Relaxed structures from a DFT study of Co2B (I4/mcm)

They can include metastable forms and reference structures, such as a clean host or a free molecule. Learned potentials proposed many of the starting structures, and made any amorphous part.

A crystal (Co2B, net moment 3.8 μB), relaxed in rev-vdW-DF2:
{"group": "I4/mcm", "cell": {"a": 4.932, "c": 4.233}, "sites": [["B", "4a", 0, 0, 0.25], ["Co", "8h", 0.1675, 0.3325, 0.5]]}
